Relaxed structures: LaOI on GaS

In the stack, the two sheets are strained by up to about 3% to share a cell.

The stack (Ga30I20La20O20S30), relaxed in r2SCAN+rVV10:
120
Lattice="12.9875 0 0 -0.2459 12.9852 0 0 0 28.408" pbc="T T F"
S 7.506 0.282 7.024
S 4.025 1.149 7.017
S 0.545 2.016 7.02
S 10.055 2.877 7.02
S 6.574 3.743 7.013
S 3.092 4.609 7.017
S 12.602 5.471 7.018
S 9.121 6.339 7.011
S 5.64 7.209 7.014
S 2.164 8.073 7.009
S 11.67 8.942 7.007
S 8.188 9.81 7.013
S 4.711 10.671 7.019
S 1.229 11.537 7.018
S 10.736 12.404 7.024
Ga 12.985 0.005 8.086
Ga 9.505 0.87 8.092
Ga 6.027 1.734 8.083
Ga 2.546 2.599 8.087
Ga 12.053 3.463 8.09
Ga 8.574 4.327 8.078
Ga 5.095 5.195 8.078
Ga 1.615 6.066 8.078
Ga 11.124 6.93 8.067
Ga 7.644 7.795 8.071
Ga 4.161 8.659 8.081
Ga 0.684 9.52 8.075
Ga 10.19 10.387 8.082
Ga 6.709 11.256 8.089
Ga 3.232 12.122 8.08
Ga 12.982 0.005 10.525
Ga 9.502 0.872 10.533
Ga 6.026 1.734 10.528
Ga 2.545 2.599 10.529
Ga 12.051 3.464 10.532
Ga 8.574 4.326 10.519
Ga 5.097 5.194 10.513
Ga 1.614 6.072 10.512
Ga 11.125 6.936 10.499
Ga 7.646 7.798 10.504
Ga 4.159 8.661 10.517
Ga 0.681 9.52 10.516
Ga 10.188 10.385 10.522
Ga 6.705 11.257 10.528
Ga 3.227 12.125 10.521
S 7.503 0.279 11.597
S 4.025 1.147 11.597
S 0.546 2.015 11.602
S 10.051 2.884 11.605
S 6.571 3.751 11.591
S 3.09 4.623 11.573
S 12.601 5.489 11.564
S 9.128 6.346 11.552
S 5.651 7.208 11.56
S 2.166 8.075 11.584
S 11.669 8.937 11.586
S 8.183 9.802 11.586
S 4.699 10.668 11.584
S 1.223 11.53 11.577
S 10.735 12.395 11.583
I 11.34 0.829 15.206
I 7.419 2.119 15.203
I 3.5 3.407 15.211
I 12.561 4.703 15.227
I 8.628 6.009 15.23
I 4.701 7.317 15.218
I 0.79 8.617 15.204
I 9.872 9.913 15.199
I 5.959 11.212 15.207
I 2.034 12.514 15.211
La 4.844 0.822 17.115
La 0.921 2.119 17.117
La 9.987 3.416 17.119
La 6.065 4.715 17.115
La 2.145 6.016 17.115
La 11.212 7.315 17.114
La 7.292 8.614 17.114
La 3.371 9.911 17.116
La 12.438 11.209 17.112
La 8.517 12.504 17.11
O 0.309 0.17 18.323
O 6.804 0.17 18.314
O 2.883 1.47 18.318
O 9.375 1.468 18.323
O 5.455 2.768 18.324
O 11.948 2.767 18.32
O 1.535 4.068 18.324
O 8.026 4.066 18.318
O 4.106 5.365 18.314
O 10.6 5.367 18.324
O 0.185 6.666 18.312
O 6.678 6.665 18.323
O 2.757 7.963 18.325
O 9.252 7.964 18.313
O 5.332 9.262 18.314
O 11.825 9.261 18.322
O 1.41 10.559 18.313
O 7.905 10.559 18.322
O 3.985 11.858 18.324
O 10.478 11.856 18.312
La 11.335 0.82 19.524
La 7.415 2.118 19.524
La 3.494 3.418 19.525
La 12.561 4.72 19.521
La 8.638 6.015 19.523
La 4.719 7.313 19.523
La 0.797 8.613 19.524
La 9.865 9.911 19.524
La 5.944 11.21 19.524
La 2.023 12.508 19.524
I 4.842 0.82 21.432
I 0.922 2.119 21.431
I 9.988 3.418 21.431
I 6.067 4.716 21.432
I 2.146 6.015 21.431
I 11.213 7.313 21.431
I 7.292 8.611 21.431
I 3.371 9.91 21.431
I 12.438 11.208 21.432
I 8.517 12.506 21.432
